Relaxed structures from a DFT study of interstitial H at the coincidence interface of NiAl(110) with Ru(0001)

They can include metastable forms and reference structures, such as a clean host or a free molecule. Learned potentials proposed many of the starting structures, and made any amorphous part.

A periodic cell (Al56HNi56Ru60), relaxed in r2SCAN with the first 31 atoms held:
173
Lattice="0 8.0993 0 -11.4542 -4.0497 0 -1.27 0 22.9982" pbc="T T T"
Ru -9.828 -2.694 18.972
Ru -12.131 -1.323 18.952
Ru -7.493 -1.332 18.971
Ru -9.79 0.001 18.965
Ru -5.289 0.001 19.039
Ru -12.131 1.324 18.952
Ru -7.493 1.334 18.971
Ru -2.93 1.272 18.964
Ru -9.828 2.695 18.972
Ru -5.188 2.766 18.962
Ru -12.036 4.05 19.011
Ru -7.566 4.05 18.987
Ru -5.188 5.334 18.962
Ru -2.93 6.829 18.964
Ru -2.924 4.05 19.089
Al -11.429 -2.161 21.174
Al -8.602 -2.043 21.175
Ni -7.287 0.001 21.225
Ni -4.118 0.001 21.246
Ni -1.669 0.001 21.24
Al -5.777 1.871 21.181
Al -8.602 2.044 21.175
Al -11.429 2.162 21.174
Al -2.874 2.252 21.186
Ni -9.928 4.05 21.223
Ni -4.55 4.05 21.21
Ni -1.196 4.05 21.193
Al -2.874 5.849 21.186
Al -5.777 6.229 21.181
Ni -10.062 0.001 21.402
Ni -7.091 4.05 21.38
Ni -8.763 -2.046 0.234
Ni -5.884 -2.006 0.237
Al -4.439 0.001 0.217
Ni -8.762 2.048 0.234
Ni -5.884 2.008 0.237
Ni -3.024 2.036 0.206
Ni -0.169 2.037 0.204
Al -10.215 4.05 0.2
Al -1.596 4.05 0.217
Ni -3.022 6.067 0.207
Ni -0.171 6.065 0.204
Al -10.2 0.002 0.301
Al -7.322 0.001 0.279
Al -1.602 0.002 0.302
Al -7.313 4.051 0.26
Al -4.444 4.052 0.312
Ni -8.759 4.051 2.247
Al -10.186 -2.028 2.265
Al -7.316 -2.024 2.272
Ni -8.749 0.001 2.288
Ni -5.871 0.001 2.264
Ni -3.027 0.001 2.284
Ni -0.152 0.001 2.273
Al -10.186 2.03 2.265
Al -7.315 2.026 2.272
Al -4.446 2.022 2.269
Al -1.589 2.027 2.262
Ni -5.884 4.051 2.287
Ni -3.004 4.05 2.281
Ni -0.171 4.051 2.278
Al -4.445 6.079 2.269
Al -1.589 6.075 2.262
Ni -11.605 -2.027 4.296
Ni -8.742 -2.019 4.296
Al -10.177 0 4.297
Al -7.296 0 4.301
Al -4.45 0 4.305
Al -1.58 0 4.297
Ni -11.605 2.026 4.296
Ni -8.742 2.019 4.295
Ni -5.876 2.031 4.3
Ni -3.011 2.023 4.3
Al -10.168 4.05 4.29
Al -7.322 4.049 4.292
Al -4.438 4.05 4.296
Al -1.58 4.049 4.297
Ni -5.876 6.068 4.299
Ni -3.011 6.076 4.3
Al -10.17 -2.029 6.327
Al -7.302 -2.024 6.326
Ni -11.607 -0.001 6.312
Ni -8.732 -0.002 6.309
Ni -3.008 -0.002 6.319
Al -10.169 2.026 6.327
Al -7.303 2.021 6.325
Al -4.432 2.019 6.331
Al -1.572 2.025 6.333
Ni -11.588 4.048 6.311
Ni -8.747 4.048 6.325
Ni -5.871 4.048 6.298
Ni -2.991 4.048 6.312
Al -4.432 6.078 6.331
Al -1.572 6.072 6.333
Ni -5.862 -0.001 6.353
Al -10.17 -0.002 8.287
Al -7.315 -0.002 8.348
Al -1.556 -0.003 8.291
Al -7.305 4.048 8.304
Al -4.424 4.046 8.281
Ni -11.59 -2.023 8.389
Ni -8.734 -2.043 8.367
Al -4.4 -0.001 8.386
Ni -11.587 2.019 8.391
Ni -8.735 2.04 8.366
Ni -5.857 2 8.369
Ni -2.989 2.04 8.393
Al -10.172 4.049 8.377
Al -1.553 4.049 8.371
Ni -5.854 6.096 8.369
Ni -2.992 6.055 8.392
Ni -8.826 -0.002 10.249
Ni -5.85 4.045 10.166
Ni -2.758 0.001 10.342
Ni -3.19 4.049 10.349
Al -10.115 -2.196 10.413
Al -7.276 -1.989 10.426
Ni -11.333 0.002 10.388
Ni -5.959 -0.001 10.37
Al -4.443 1.86 10.415
Al -7.279 1.985 10.427
Al -10.113 2.197 10.413
Al -1.557 2.244 10.411
Ni -8.577 4.05 10.384
Ni -11.768 4.051 10.36
Al -1.559 5.857 10.409
Al -4.443 6.237 10.417
H -4.477 4.044 11.514
Ru -10.494 4.053 12.547
Ru -1.403 4.055 12.523
Ru -10.582 -1.273 12.64
Ru -5.96 -1.343 12.627
Ru -8.197 0.005 12.608
Ru -3.737 0.005 12.609
Ru -10.582 1.282 12.641
Ru -1.38 1.282 12.639
Ru -5.96 1.351 12.628
Ru -8.289 2.729 12.639
Ru -3.636 2.696 12.635
Ru -8.29 5.378 12.639
Ru -3.637 5.409 12.639
Ru -1.379 6.824 12.637
Ru -6.01 4.058 12.655
Ru -9.812 -2.689 14.741
Ru -12.103 -1.349 14.719
Ru -7.51 -1.347 14.741
Ru -9.776 0.004 14.723
Ru -2.931 1.345 14.721
Ru -12.103 1.354 14.719
Ru -7.509 1.354 14.744
Ru -9.814 2.695 14.74
Ru -5.214 2.712 14.732
Ru -7.521 4.054 14.736
Ru -5.214 5.395 14.735
Ru -2.931 6.76 14.72
Ru -5.238 0.004 14.755
Ru -12.07 4.052 14.774
Ru -2.931 4.051 14.778
Ru -3.709 0.002 16.837
Ru -10.542 4.051 16.845
Ru -1.397 4.053 16.816
Ru -5.968 -1.356 16.863
Ru -10.563 -1.337 16.873
Ru -8.26 0 16.878
Ru -10.563 1.338 16.875
Ru -1.39 1.344 16.882
Ru -5.967 1.358 16.864
Ru -8.272 2.701 16.866
Ru -3.673 2.698 16.88
Ru -5.998 4.05 16.887
Ru -8.272 5.4 16.868
Ru -3.672 5.404 16.879
Ru -1.39 6.758 16.881

A periodic cell (Al56HNi56Ru60), relaxed in r2SCAN with the first 31 atoms held:
173
Lattice="0 8.0993 0 -11.4542 -4.0497 0 -1.27 0 22.9982" pbc="T T T"
Ru -9.828 -2.694 18.972
Ru -12.131 -1.323 18.952
Ru -7.493 -1.332 18.971
Ru -9.79 0.001 18.965
Ru -5.289 0.001 19.039
Ru -12.131 1.324 18.952
Ru -7.493 1.334 18.971
Ru -2.93 1.272 18.964
Ru -9.828 2.695 18.972
Ru -5.188 2.766 18.962
Ru -12.036 4.05 19.011
Ru -7.566 4.05 18.987
Ru -5.188 5.334 18.962
Ru -2.93 6.829 18.964
Ru -2.924 4.05 19.089
Al -11.429 -2.161 21.174
Al -8.602 -2.043 21.175
Ni -7.287 0.001 21.225
Ni -4.118 0.001 21.246
Ni -1.669 0.001 21.24
Al -5.777 1.871 21.181
Al -8.602 2.044 21.175
Al -11.429 2.162 21.174
Al -2.874 2.252 21.186
Ni -9.928 4.05 21.223
Ni -4.55 4.05 21.21
Ni -1.196 4.05 21.193
Al -2.874 5.849 21.186
Al -5.777 6.229 21.181
Ni -10.062 0.001 21.402
Ni -7.091 4.05 21.38
Ni -8.78 -2.047 0.233
Ni -5.901 -2.006 0.235
Al -4.457 0.001 0.215
Ni -8.779 2.048 0.233
Ni -5.901 2.008 0.236
Ni -3.042 2.035 0.206
Ni -0.187 2.036 0.203
Al -10.233 4.05 0.198
Al -1.615 4.05 0.218
Ni -3.04 6.067 0.206
Ni -0.189 6.065 0.203
Al -10.219 0.002 0.299
Al -7.339 0 0.277
Al -1.62 0.002 0.3
Al -7.329 4.051 0.26
Al -4.461 4.051 0.313
Ni -8.792 4.05 2.243
Al -10.221 -2.028 2.262
Al -7.35 -2.025 2.27
Ni -8.785 0.001 2.286
Ni -5.905 0.001 2.258
Ni -3.061 0.001 2.276
Ni -0.186 0.001 2.27
Al -10.221 2.029 2.262
Al -7.35 2.026 2.27
Al -4.48 2.023 2.27
Al -1.623 2.027 2.261
Ni -3.039 4.05 2.287
Ni -5.917 4.05 2.289
Ni -0.206 4.051 2.28
Al -4.48 6.078 2.27
Al -1.623 6.074 2.262
Ni -11.653 -2.026 4.295
Ni -8.795 -2.021 4.292
Al -10.227 -0.001 4.297
Al -7.353 -0.001 4.294
Al -4.503 -0.001 4.296
Al -1.627 -0.001 4.288
Ni -11.653 2.024 4.295
Ni -8.795 2.019 4.291
Ni -5.929 2.031 4.298
Ni -3.06 2.021 4.299
Al -10.218 4.049 4.285
Al -7.372 4.049 4.292
Al -4.487 4.049 4.302
Al -1.631 4.049 4.303
Ni -5.929 6.067 4.297
Ni -3.06 6.077 4.299
Al -10.235 -2.029 6.331
Al -7.376 -2.026 6.322
Ni -11.666 -0.002 6.314
Ni -8.799 -0.003 6.314
Ni -5.948 -0.002 6.332
Ni -3.07 -0.003 6.292
Al -10.234 2.025 6.331
Al -7.377 2.021 6.322
Al -4.5 2.021 6.324
Al -1.633 2.026 6.33
Ni -11.646 4.047 6.303
Ni -8.819 4.048 6.317
Ni -5.94 4.047 6.307
Ni -3.056 4.048 6.336
Al -4.501 6.074 6.323
Al -1.633 6.069 6.331
Al -10.243 -0.003 8.292
Al -4.52 -0.002 8.319
Al -1.631 -0.004 8.266
Al -7.393 4.047 8.296
Al -4.505 4.046 8.307
Ni -5.95 6.086 8.35
Ni -11.672 -2.028 8.402
Ni -8.816 -2.043 8.381
Al -7.396 -0.003 8.365
Ni -11.668 2.022 8.404
Ni -8.817 2.038 8.38
Ni -5.952 2.007 8.35
Ni -3.068 2.039 8.379
Al -10.252 4.048 8.38
Al -1.631 4.049 8.38
Ni -3.071 6.055 8.378
Ni -3.027 -0.004 10.166
Ni -5.967 4.044 10.177
Ni -8.936 -0.003 10.287
Al -10.219 -2.232 10.417
Al -7.35 -1.945 10.423
Ni -11.41 0.002 10.384
Ni -5.937 -0.001 10.361
Al -7.353 1.94 10.424
Al -4.553 1.962 10.418
Al -10.218 2.233 10.417
Al -1.672 2.255 10.414
Ni -8.618 4.05 10.389
Ni -3.295 4.048 10.405
Ni -11.932 4.05 10.374
Al -1.674 5.844 10.412
Al -4.556 6.132 10.42
H -2.065 0 11.577
Ru -10.476 4.053 12.524
Ru -1.394 4.054 12.531
Ru -10.54 -1.266 12.64
Ru -5.935 -1.349 12.627
Ru -8.158 0.005 12.608
Ru -3.717 0.007 12.607
Ru -10.54 1.273 12.641
Ru -5.935 1.356 12.628
Ru -8.262 2.739 12.636
Ru -3.619 2.717 12.642
Ru -5.931 4.057 12.629
Ru -8.263 5.369 12.636
Ru -3.619 5.389 12.645
Ru -1.32 1.334 12.662
Ru -1.32 6.771 12.658
Ru -9.79 -2.692 14.736
Ru -7.49 -1.351 14.742
Ru -12.076 -1.344 14.727
Ru -9.749 0.004 14.736
Ru -5.214 0.004 14.747
Ru -12.076 1.349 14.726
Ru -2.907 1.346 14.727
Ru -7.488 1.357 14.744
Ru -9.791 2.697 14.736
Ru -5.193 2.714 14.729
Ru -7.487 4.054 14.714
Ru -5.192 5.394 14.733
Ru -2.907 6.76 14.725
Ru -12.054 4.051 14.791
Ru -2.915 4.051 14.777
Ru -3.7 0.001 16.838
Ru -10.526 4.051 16.844
Ru -1.386 4.053 16.819
Ru -5.956 -1.355 16.861
Ru -10.548 -1.338 16.876
Ru -8.246 0 16.877
Ru -10.549 1.339 16.878
Ru -1.379 1.344 16.887
Ru -5.954 1.357 16.862
Ru -8.258 2.704 16.864
Ru -3.663 2.698 16.879
Ru -5.985 4.05 16.885
Ru -8.258 5.397 16.866
Ru -3.662 5.404 16.879
Ru -1.38 6.757 16.886

A periodic cell (Al56HNi56Ru60), relaxed in r2SCAN with the first 31 atoms held:
173
Lattice="0 8.0993 0 -11.4542 -4.0497 0 -1.27 0 22.9982" pbc="T T T"
Ru -9.828 -2.694 18.972
Ru -12.131 -1.323 18.952
Ru -7.493 -1.332 18.971
Ru -9.79 0.001 18.965
Ru -5.289 0.001 19.039
Ru -12.131 1.324 18.952
Ru -7.493 1.334 18.971
Ru -2.93 1.272 18.964
Ru -9.828 2.695 18.972
Ru -5.188 2.766 18.962
Ru -12.036 4.05 19.011
Ru -7.566 4.05 18.987
Ru -5.188 5.334 18.962
Ru -2.93 6.829 18.964
Ru -2.924 4.05 19.089
Al -11.429 -2.161 21.174
Al -8.602 -2.043 21.175
Ni -7.287 0.001 21.225
Ni -4.118 0.001 21.246
Ni -1.669 0.001 21.24
Al -5.777 1.871 21.181
Al -8.602 2.044 21.175
Al -11.429 2.162 21.174
Al -2.874 2.252 21.186
Ni -9.928 4.05 21.223
Ni -4.55 4.05 21.21
Ni -1.196 4.05 21.193
Al -2.874 5.849 21.186
Al -5.777 6.229 21.181
Ni -10.062 0.001 21.402
Ni -7.091 4.05 21.38
Ni -8.768 -2.046 0.234
Ni -5.889 -2.005 0.236
Al -4.444 0.001 0.215
Ni -8.767 2.048 0.234
Ni -5.889 2.008 0.236
Ni -3.03 2.036 0.205
Ni -0.174 2.037 0.203
Al -10.22 4.05 0.2
Al -1.601 4.05 0.216
Ni -3.028 6.067 0.206
Ni -0.176 6.065 0.203
Al -10.206 0.002 0.3
Al -7.327 0.001 0.277
Al -1.606 0.002 0.301
Al -7.318 4.051 0.261
Al -4.45 4.052 0.312
Ni -8.769 4.051 2.249
Al -10.197 -2.028 2.264
Al -7.326 -2.024 2.271
Ni -8.76 0.002 2.285
Ni -5.88 0.001 2.258
Ni -3.036 0.001 2.279
Ni -0.163 0.001 2.273
Al -10.197 2.031 2.264
Al -7.325 2.027 2.271
Al -4.455 2.023 2.268
Al -1.599 2.027 2.261
Ni -5.894 4.051 2.289
Ni -3.015 4.051 2.28
Ni -0.182 4.051 2.277
Al -4.455 6.079 2.268
Al -1.599 6.075 2.261
Ni -11.622 -2.027 4.295
Ni -8.758 -2.019 4.294
Al -10.195 0 4.293
Al -7.31 0 4.294
Al -4.462 0 4.297
Al -1.597 0 4.295
Ni -11.622 2.026 4.295
Ni -8.758 2.019 4.293
Ni -5.889 2.032 4.298
Ni -3.025 2.023 4.298
Al -10.184 4.05 4.291
Al -7.335 4.05 4.296
Al -4.452 4.05 4.299
Al -1.598 4.05 4.297
Ni -5.889 6.068 4.297
Ni -3.025 6.076 4.298
Al -10.192 -2.03 6.327
Al -7.323 -2.026 6.32
Ni -11.633 -0.001 6.309
Ni -8.753 -0.002 6.293
Ni -5.874 -0.002 6.335
Ni -3.028 -0.002 6.317
Al -10.192 2.027 6.326
Al -7.324 2.023 6.32
Al -4.449 2.02 6.329
Al -1.593 2.025 6.333
Ni -11.612 4.048 6.308
Ni -8.77 4.048 6.328
Ni -5.885 4.048 6.309
Ni -3.011 4.048 6.322
Al -4.449 6.076 6.328
Al -1.593 6.071 6.333
Al -10.199 -0.003 8.266
Al -7.31 -0.002 8.312
Al -1.586 -0.003 8.29
Al -7.33 4.048 8.303
Al -4.443 4.047 8.305
Ni -11.622 -2.022 8.397
Ni -8.76 -2.042 8.368
Al -4.429 0 8.384
Ni -11.619 2.018 8.399
Ni -8.761 2.038 8.368
Ni -5.88 2.007 8.354
Ni -3.014 2.039 8.39
Al -10.203 4.049 8.372
Al -1.586 4.05 8.383
Ni -5.878 6.089 8.354
Ni -3.017 6.057 8.389
Ni -8.801 -0.003 10.158
Ni -5.889 4.046 10.182
Ni -2.852 0 10.32
Al -10.159 -2.237 10.405
Al -7.297 -1.974 10.42
Ni -11.36 0.001 10.372
Ni -5.94 0 10.364
Al -4.493 1.928 10.423
Al -7.3 1.971 10.421
Al -10.159 2.239 10.405
Al -1.607 2.246 10.42
Ni -8.578 4.05 10.388
Ni -3.247 4.049 10.405
Ni -11.851 4.051 10.373
Al -1.609 5.855 10.418
Al -4.493 6.169 10.425
H -9.79 0.006 11.582
Ru -10.493 4.054 12.537
Ru -1.411 4.055 12.528
Ru -5.949 -1.35 12.627
Ru -10.588 -1.309 12.649
Ru -8.167 0.005 12.593
Ru -3.733 0.007 12.615
Ru -1.375 1.284 12.646
Ru -5.949 1.359 12.628
Ru -8.275 2.739 12.639
Ru -3.634 2.714 12.641
Ru -5.957 4.058 12.633
Ru -8.275 5.368 12.639
Ru -3.634 5.391 12.645
Ru -1.375 6.822 12.643
Ru -10.587 1.318 12.651
Ru -9.804 -2.693 14.742
Ru -12.101 -1.35 14.726
Ru -7.505 -1.349 14.741
Ru -9.771 0.004 14.732
Ru -2.926 1.343 14.724
Ru -12.101 1.356 14.726
Ru -7.504 1.357 14.743
Ru -9.804 2.699 14.742
Ru -5.207 2.714 14.727
Ru -7.503 4.055 14.722
Ru -5.207 5.394 14.731
Ru -2.927 6.763 14.723
Ru -5.234 0.004 14.754
Ru -12.068 4.052 14.784
Ru -2.928 4.051 14.776
Ru -3.709 0.002 16.837
Ru -10.537 4.051 16.848
Ru -1.396 4.052 16.818
Ru -5.966 -1.356 16.862
Ru -10.559 -1.337 16.874
Ru -8.256 0 16.877
Ru -10.559 1.339 16.876
Ru -1.389 1.344 16.884
Ru -5.964 1.359 16.862
Ru -8.266 2.702 16.866
Ru -3.671 2.698 16.878
Ru -5.993 4.05 16.885
Ru -8.266 5.399 16.868
Ru -3.67 5.404 16.878
Ru -1.39 6.758 16.883

A periodic cell (Al56HNi56Ru60), relaxed in r2SCAN with the first 31 atoms held:
173
Lattice="0 8.0993 0 -11.4542 -4.0497 0 -1.27 0 22.9982" pbc="T T T"
Ru -9.828 -2.694 18.972
Ru -12.131 -1.323 18.952
Ru -7.493 -1.332 18.971
Ru -9.79 0.001 18.965
Ru -5.289 0.001 19.039
Ru -12.131 1.324 18.952
Ru -7.493 1.334 18.971
Ru -2.93 1.272 18.964
Ru -9.828 2.695 18.972
Ru -5.188 2.766 18.962
Ru -12.036 4.05 19.011
Ru -7.566 4.05 18.987
Ru -5.188 5.334 18.962
Ru -2.93 6.829 18.964
Ru -2.924 4.05 19.089
Al -11.429 -2.161 21.174
Al -8.602 -2.043 21.175
Ni -7.287 0.001 21.225
Ni -4.118 0.001 21.246
Ni -1.669 0.001 21.24
Al -5.777 1.871 21.181
Al -8.602 2.044 21.175
Al -11.429 2.162 21.174
Al -2.874 2.252 21.186
Ni -9.928 4.05 21.223
Ni -4.55 4.05 21.21
Ni -1.196 4.05 21.193
Al -2.874 5.849 21.186
Al -5.777 6.229 21.181
Ni -10.062 0.001 21.402
Ni -7.091 4.05 21.38
Ni -8.779 -2.046 0.234
Ni -5.9 -2.005 0.236
Al -4.456 0.001 0.217
Ni -8.777 2.049 0.234
Ni -5.9 2.008 0.237
Ni -3.041 2.036 0.206
Ni -0.185 2.037 0.204
Al -10.231 4.05 0.199
Al -1.613 4.05 0.218
Ni -3.039 6.067 0.207
Ni -0.187 6.066 0.204
Al -10.216 0.003 0.301
Al -7.338 0.001 0.28
Al -1.619 0.003 0.301
Al -7.328 4.052 0.259
Al -4.46 4.052 0.312
Ni -8.789 4.052 2.245
Al -10.218 -2.027 2.264
Al -7.347 -2.023 2.272
Ni -8.781 0.002 2.291
Ni -5.902 0.002 2.265
Ni -3.059 0.002 2.28
Ni -0.185 0.002 2.27
Al -10.218 2.031 2.264
Al -7.347 2.027 2.272
Al -4.477 2.023 2.27
Al -1.621 2.028 2.262
Ni -5.915 4.052 2.287
Ni -3.036 4.051 2.283
Ni -0.203 4.052 2.28
Al -4.477 6.08 2.27
Al -1.621 6.075 2.262
Ni -11.652 -2.024 4.295
Ni -8.789 -2.019 4.295
Al -10.224 0.001 4.3
Al -7.344 0.001 4.303
Al -4.497 0.001 4.305
Al -1.627 0.001 4.293
Ni -11.652 2.026 4.295
Ni -8.789 2.021 4.294
Ni -5.921 2.033 4.3
Ni -3.058 2.023 4.3
Al -10.217 4.051 4.285
Al -7.366 4.051 4.29
Al -4.481 4.051 4.298
Al -1.628 4.051 4.301
Ni -5.921 6.069 4.299
Ni -3.058 6.079 4.3
Al -10.232 -2.027 6.327
Al -7.366 -2.021 6.324
Ni -11.669 0 6.317
Ni -8.793 0 6.314
Ni -3.067 0 6.316
Al -10.231 2.027 6.327
Al -7.366 2.022 6.324
Al -4.493 2.021 6.331
Al -1.632 2.027 6.331
Ni -11.651 4.05 6.305
Ni -8.812 4.05 6.31
Ni -5.927 4.049 6.298
Ni -3.052 4.049 6.327
Al -4.494 6.079 6.33
Al -1.632 6.072 6.331
Ni -5.929 0 6.356
Al -10.244 -0.001 8.288
Al -1.629 -0.001 8.29
Al -4.495 4.049 8.304
Al -7.379 4.05 8.278
Ni -11.673 -2.02 8.392
Ni -8.813 -2.042 8.373
Al -7.392 0 8.364
Al -4.475 0.001 8.377
Ni -11.67 2.02 8.393
Ni -8.814 2.043 8.373
Ni -5.937 2.003 8.362
Ni -3.062 2.042 8.384
Al -10.258 4.051 8.363
Al -1.632 4.051 8.386
Ni -5.935 6.097 8.362
Ni -3.064 6.057 8.383
Ni -5.956 4.051 10.158
Ni -8.961 0.001 10.286
Ni -2.92 0.002 10.299
Ni -8.66 4.051 10.328
Al -10.223 -2.216 10.408
Al -7.363 -1.901 10.405
Ni -11.434 0.003 10.38
Ni -5.923 0.001 10.368
Al -7.364 1.904 10.407
Al -4.542 1.96 10.426
Al -10.222 2.221 10.409
Al -1.668 2.232 10.417
Ni -11.896 4.052 10.38
Ni -3.28 4.051 10.403
Al -1.67 5.872 10.415
Al -4.541 6.142 10.427
H -7.405 4.058 11.561
Ru -10.496 4.053 12.544
Ru -1.402 4.055 12.531
Ru -10.551 -1.268 12.637
Ru -5.933 -1.342 12.63
Ru -8.166 0.005 12.606
Ru -3.706 0.007 12.622
Ru -10.551 1.275 12.638
Ru -5.934 1.349 12.632
Ru -1.346 1.291 12.645
Ru -8.273 2.715 12.622
Ru -3.615 2.708 12.644
Ru -5.885 4.055 12.65
Ru -8.273 5.394 12.622
Ru -3.615 5.398 12.646
Ru -1.346 6.815 12.643
Ru -9.792 -2.691 14.734
Ru -12.082 -1.346 14.715
Ru -7.492 -1.35 14.742
Ru -9.756 0.003 14.736
Ru -2.908 1.343 14.725
Ru -12.082 1.351 14.715
Ru -7.492 1.356 14.745
Ru -9.793 2.697 14.735
Ru -5.192 2.707 14.74
Ru -7.488 4.054 14.716
Ru -5.192 5.4 14.742
Ru -2.908 6.763 14.723
Ru -5.219 0.004 14.754
Ru -12.054 4.051 14.782
Ru -2.916 4.051 14.777
Ru -3.7 0.001 16.84
Ru -10.529 4.051 16.844
Ru -1.386 4.052 16.815
Ru -5.959 -1.355 16.865
Ru -10.552 -1.339 16.873
Ru -8.248 0 16.878
Ru -10.552 1.34 16.875
Ru -1.38 1.344 16.883
Ru -5.957 1.358 16.866
Ru -8.26 2.704 16.863
Ru -3.662 2.698 16.88
Ru -5.987 4.05 16.886
Ru -8.26 5.397 16.865
Ru -3.661 5.404 16.88
Ru -1.38 6.757 16.882

A periodic cell (Al56HNi56Ru60), relaxed in r2SCAN with the first 31 atoms held:
173
Lattice="0 8.0993 0 -11.4542 -4.0497 0 -1.27 0 22.9982" pbc="T T T"
Ru -9.828 -2.694 18.972
Ru -12.131 -1.323 18.952
Ru -7.493 -1.332 18.971
Ru -9.79 0.001 18.965
Ru -5.289 0.001 19.039
Ru -12.131 1.324 18.952
Ru -7.493 1.334 18.971
Ru -2.93 1.272 18.964
Ru -9.828 2.695 18.972
Ru -5.188 2.766 18.962
Ru -12.036 4.05 19.011
Ru -7.566 4.05 18.987
Ru -5.188 5.334 18.962
Ru -2.93 6.829 18.964
Ru -2.924 4.05 19.089
Al -11.429 -2.161 21.174
Al -8.602 -2.043 21.175
Ni -7.287 0.001 21.225
Ni -4.118 0.001 21.246
Ni -1.669 0.001 21.24
Al -5.777 1.871 21.181
Al -8.602 2.044 21.175
Al -11.429 2.162 21.174
Al -2.874 2.252 21.186
Ni -9.928 4.05 21.223
Ni -4.55 4.05 21.21
Ni -1.196 4.05 21.193
Al -2.874 5.849 21.186
Al -5.777 6.229 21.181
Ni -10.062 0.001 21.402
Ni -7.091 4.05 21.38
Ni -8.775 -2.055 0.234
Ni -5.896 -2.014 0.236
Al -4.452 -0.007 0.217
Ni -8.775 2.04 0.234
Ni -5.898 1.999 0.237
Ni -3.036 2.027 0.205
Ni -0.184 2.028 0.204
Al -10.228 4.042 0.2
Al -1.61 4.043 0.218
Ni -3.038 6.058 0.207
Ni -0.181 6.057 0.204
Al -10.213 -0.009 0.3
Al -7.335 -0.009 0.278
Al -1.615 -0.01 0.301
Al -7.325 4.042 0.26
Al -4.457 4.04 0.313
Ni -8.783 4.031 2.247
Al -10.211 -2.048 2.263
Al -7.34 -2.044 2.271
Ni -8.775 -0.02 2.288
Ni -5.896 -0.018 2.262
Ni -3.052 -0.02 2.28
Al -10.211 2.01 2.265
Al -7.341 2.007 2.272
Al -4.471 2.003 2.269
Al -1.614 2.007 2.262
Ni -5.909 4.03 2.288
Ni -3.03 4.03 2.283
Ni -0.196 4.03 2.279
Al -4.471 6.059 2.27
Al -1.614 6.054 2.262
Ni -0.177 8.08 2.272
Ni -11.64 -2.055 4.293
Ni -8.778 -2.048 4.295
Al -10.214 -0.028 4.298
Al -7.335 -0.028 4.3
Al -4.488 -0.028 4.301
Al -1.617 -0.028 4.293
Ni -11.641 1.998 4.297
Ni -8.778 1.991 4.295
Ni -5.913 2.004 4.3
Ni -3.05 1.995 4.297
Al -10.204 4.021 4.29
Al -7.357 4.022 4.295
Al -4.474 4.022 4.299
Al -1.618 4.021 4.299
Ni -5.914 6.041 4.299
Ni -3.047 6.049 4.298
Al -10.217 -2.064 6.328
Al -7.355 -2.06 6.327
Ni -11.657 -0.037 6.315
Ni -8.78 -0.037 6.311
Ni -5.913 -0.036 6.349
Ni -3.058 -0.037 6.313
Al -10.218 1.99 6.328
Al -7.352 1.985 6.325
Al -4.482 1.984 6.328
Al -1.623 1.99 6.323
Ni -11.637 4.013 6.307
Ni -8.795 4.015 6.325
Ni -5.917 4.013 6.308
Ni -3.04 4.013 6.324
Al -4.478 6.041 6.323
Al -1.619 6.036 6.33
Al -10.23 -0.047 8.285
Al -1.62 -0.047 8.284
Al -7.362 4.003 8.304
Al -4.478 4.001 8.306
Ni -5.902 6.046 8.344
Ni -11.671 -2.069 8.374
Ni -8.798 -2.091 8.386
Al -7.367 -0.051 8.353
Al -4.463 -0.042 8.379
Ni -11.653 1.977 8.394
Ni -8.793 1.994 8.369
Ni -5.919 1.955 8.36
Ni -3.046 1.996 8.378
Al -10.236 4.002 8.368
Al -1.618 4.012 8.382
Ni -3.053 6.014 8.382
Ni -8.897 -0.063 10.239
Ni -5.922 3.959 10.184
Ni -2.901 -0.053 10.302
Al -10.264 -2.287 10.38
Al -7.281 -2.043 10.393
Ni -11.415 -0.024 10.374
Ni -5.952 -0.041 10.366
Al -7.351 1.905 10.428
Al -4.51 1.888 10.424
Al -10.188 2.178 10.402
Al -1.657 2.199 10.408
Ni -11.896 4.001 10.373
Ni -8.623 4.019 10.381
Ni -3.268 4.016 10.401
Al -1.65 5.827 10.42
Al -4.528 6.109 10.421
H -9.005 -1.204 11.632
Ru -10.491 4.044 12.525
Ru -1.402 4.054 12.528
Ru -10.577 -1.273 12.619
Ru -5.936 -1.347 12.627
Ru -3.717 0.014 12.618
Ru -8.158 0.053 12.626
Ru -10.566 1.288 12.644
Ru -1.355 1.287 12.643
Ru -5.936 1.363 12.629
Ru -8.268 2.747 12.639
Ru -3.624 2.713 12.639
Ru -5.941 4.074 12.635
Ru -8.251 5.357 12.636
Ru -3.623 5.395 12.643
Ru -1.36 6.814 12.641
Ru -9.797 -2.692 14.737
Ru -12.086 -1.349 14.719
Ru -7.494 -1.344 14.745
Ru -9.762 0.007 14.732
Ru -2.914 1.346 14.721
Ru -12.087 1.354 14.718
Ru -9.797 2.699 14.736
Ru -5.197 2.72 14.727
Ru -7.493 4.058 14.723
Ru -5.197 5.4 14.736
Ru -2.917 6.765 14.722
Ru -5.224 0.009 14.751
Ru -7.49 1.369 14.761
Ru -12.058 4.052 14.781
Ru -2.919 4.053 14.773
Ru -3.702 0.003 16.837
Ru -10.532 4.051 16.844
Ru -1.389 4.053 16.814
Ru -5.96 -1.353 16.863
Ru -10.554 -1.337 16.874
Ru -8.251 0.004 16.879
Ru -10.555 1.341 16.875
Ru -1.383 1.345 16.884
Ru -5.956 1.361 16.865
Ru -8.263 2.707 16.868
Ru -3.665 2.7 16.878
Ru -5.988 4.053 16.886
Ru -8.263 5.4 16.867
Ru -3.665 5.405 16.878
Ru -1.383 6.758 16.881
